Relaxed crystal structures

ZrSnGe (Cmcm), relaxed in r2SCAN:
{"group": "Cmcm", "cell": {"a": 4.026, "b": 15.438, "c": 3.979}, "sites": [["Zr", "4c", 0, 0.0969, 0.25], ["Sn", "4c", 0, 0.7497, 0.25], ["Ge", "4c", 0, 0.4429, 0.25]]}

ThSnGe (Cmcm), relaxed in r2SCAN:
{"group": "Cmcm", "cell": {"a": 4.326, "b": 17.343, "c": 4.13}, "sites": [["Th", "4c", 0, 0.0992, 0.25], ["Sn", "4c", 0, 0.7491, 0.25], ["Ge", "4c", 0, 0.4511, 0.25]]}

CeSnGe (Cmcm), relaxed in PBEsol:
{"group": "Cmcm", "cell": {"a": 4.35, "b": 16.285, "c": 4.05}, "sites": [["Ce", "4c", 0, 0.0947, 0.25], ["Sn", "4c", 0, 0.7452, 0.25], ["Ge", "4c", 0, 0.447, 0.25]]}

RuZnSn (Cmcm), relaxed in r2SCAN:
{"group": "Cmcm", "cell": {"a": 4.659, "b": 8.748, "c": 4.746}, "sites": [["Ru", "4c", 0, 0.2515, 0.25], ["Sn", "4c", 0, 0.5989, 0.25], ["Zn", "4c", 0, 0.9216, 0.25]]}

LiRhSn (Cmcm), relaxed in PBEsol:
{"group": "Cmcm", "cell": {"a": 4.277, "b": 11.391, "c": 4.189}, "sites": [["Rh", "4c", 0, 0.2429, 0.25], ["Sn", "4c", 0, 0.6145, 0.25], ["Li", "4c", 0, 0.9035, 0.25]]}

MgRuSn (Cmcm), relaxed in r2SCAN:
{"group": "Cmcm", "cell": {"a": 4.59, "b": 9.777, "c": 4.694}, "sites": [["Ru", "4c", 0, 0.2431, 0.25], ["Sn", "4c", 0, 0.6073, 0.25], ["Mg", "4c", 0, 0.9063, 0.25]]}

PaSnGe (Cmcm), relaxed in PBEsol:
{"group": "Cmcm", "cell": {"a": 4.216, "b": 15.85, "c": 4.072}, "sites": [["Pa", "4c", 0, 0.0934, 0.25], ["Sn", "4c", 0, 0.749, 0.25], ["Ge", "4c", 0, 0.4394, 0.25]]}

PaSnGe (Cmcm), relaxed in r2SCAN:
{"group": "Cmcm", "cell": {"a": 4.298, "b": 16.278, "c": 4.086}, "sites": [["Pa", "4c", 0, 0.0931, 0.25], ["Sn", "4c", 0, 0.7483, 0.25], ["Ge", "4c", 0, 0.4441, 0.25]]}
